Relaxed structures from a DFT study of gaseous c-C4F8; name: octafluorocyclobutane

They can include metastable forms and fragments. An ion may have rearranged or come apart. Learned potentials proposed many of the starting structures.

The neutral form of the molecule with SMILES FC1(F)C(F)(F)C(F)(F)C1(F)F (4 C and 8 F atoms, singlet), relaxed in ωB97X-D3(BJ):
12
pbc="F F F"
F -2.006 0.876 -0.437
C -0.926 0.543 0.267
F -1.044 0.976 1.528
C 0.455 0.94 -0.363
F 0.351 1.213 -1.67
F 1.119 1.913 0.258
C 0.971 -0.518 -0.106
F 1.753 -0.587 0.98
F 1.563 -1.12 -1.136
C -0.501 -0.966 0.201
F -1.06 -1.599 -0.838
F -0.676 -1.671 1.317

The cation of the molecule with SMILES FC1(F)C(F)(F)C(F)(F)C1(F)F (4 C and 8 F atoms, charge +1, doublet), relaxed in ωB97X-D3(BJ):
12
pbc="F F F"
F -2.117 0.85 -0.291
C -1.14 0.455 0.424
F -1.083 0.956 1.598
C 0.685 0.975 -0.515
F 0.399 1.212 -1.737
F 1.231 1.94 0.113
C 0.971 -0.515 -0.085
F 1.673 -0.495 1.037
F 1.583 -1.181 -1.041
C -0.502 -0.966 0.18
F -1.044 -1.482 -0.911
F -0.654 -1.749 1.228

The anion of the molecule with SMILES FC1(F)C(F)(F)C(F)(F)C1(F)F (4 C and 8 F atoms, charge -1, doublet), relaxed in ωB97X-D3(BJ):
12
pbc="F F F"
F -1.972 0.793 -0.681
C -0.908 0.514 0.189
F -1.371 1.098 1.377
C 0.462 0.915 -0.271
F 0.551 1.531 -1.527
F 1.152 1.837 0.531
C 0.908 -0.514 -0.19
F 1.973 -0.794 0.678
F 1.368 -1.097 -1.38
C -0.462 -0.916 0.271
F -1.152 -1.838 -0.527
F -0.549 -1.529 1.53
